Computed properties of BeCuGaTe3 (Cm)

This crystal was built from BeCuGaSe3 (Cm; itself a constructed crystal) by replacing Se by Te.

Method
We optimised the atoms and lattice with plane-wave HSE06 in our DFT code, keeping the symmetry. For comparison we relaxed it with r2SCAN (our DFT code) and r2SCAN+SOC (our DFT code).

Computing times, on virtual CPUs of a shared AMD EPYC server
Method | k-points | One run
HSE06 (our DFT code) | 7×7×5 | 3.1 min on 4 CPUs
r2SCAN (our DFT code) | 7×7×5 | 96 s on 1 CPU
r2SCAN+SOC (our DFT code) | 7×7×5 | 1.9 min on 2 CPUs
mBEEF (VASP) | 7×7×5 | not given
revPBE0+SOC (our DFT code) | 4×4×3 | 5 min on 4 CPUs
One run is the wall time to compute the 6-atom cell from scratch, at fixed geometry with those k-points, plus any analysis of its bands, orbitals and charges, which differs between methods. Semilocal runs correct the energies, forces and stresses of revPBE0+SOC (our DFT code) for a coarse k-mesh, and a single run's time leaves them out.

Properties
Property | Method and value
Band gap (eV) | HSE06 gives 1.19, r2SCAN gives 0.62, r2SCAN+SOC gives 0.50
Formation energy (eV/atom) | HSE06 gives −0.430, r2SCAN gives −0.365, r2SCAN+SOC gives −0.355
Volume per atom (Å³) | HSE06 gives 25.77, r2SCAN gives 25.69, r2SCAN+SOC gives 25.71
Harmonic-mean electron mass (m_e) | r2SCAN gives 0.207, r2SCAN+SOC gives 0.225
Harmonic-mean hole mass (m_e) | r2SCAN+SOC gives 0.22
Highest TO phonon at Γ (cm⁻¹) | HSE06 gives 471, r2SCAN gives 458

In HSE06 the gap is indirect. revPBE0 typically makes a semiconductor's gap 0.6 eV too wide. The hybrid revPBE0+SOC in our DFT code disagrees on the band gap, giving 1.71 eV. PBEsol+D3(BJ) in the program GPAW disagrees on the formation energy, giving −0.201 eV/atom.

Stability
At 0 K, HSE06 finds no imaginary vibration at the zone centre.

Structure
data_BeCuGaTe3
_symmetry_space_group_name_H-M 'Cm'
_symmetry_Int_Tables_number 8
_cell_length_a 13.818
_cell_length_b 4.173
_cell_length_c 5.933
_cell_angle_alpha 90
_cell_angle_beta 115.35
_cell_angle_gamma 90
loop_
_atom_site_label
_atom_site_fract_x
_atom_site_fract_y
_atom_site_fract_z
Be1 0.3396 0 0.344
Cu1 0.0014 0 0.0011
Ga1 0.6706 0 0.6865
Te1 0.1766 0 0.4141
Te2 0.4943 0 0.7421
Te3 0.8402 0 0.1178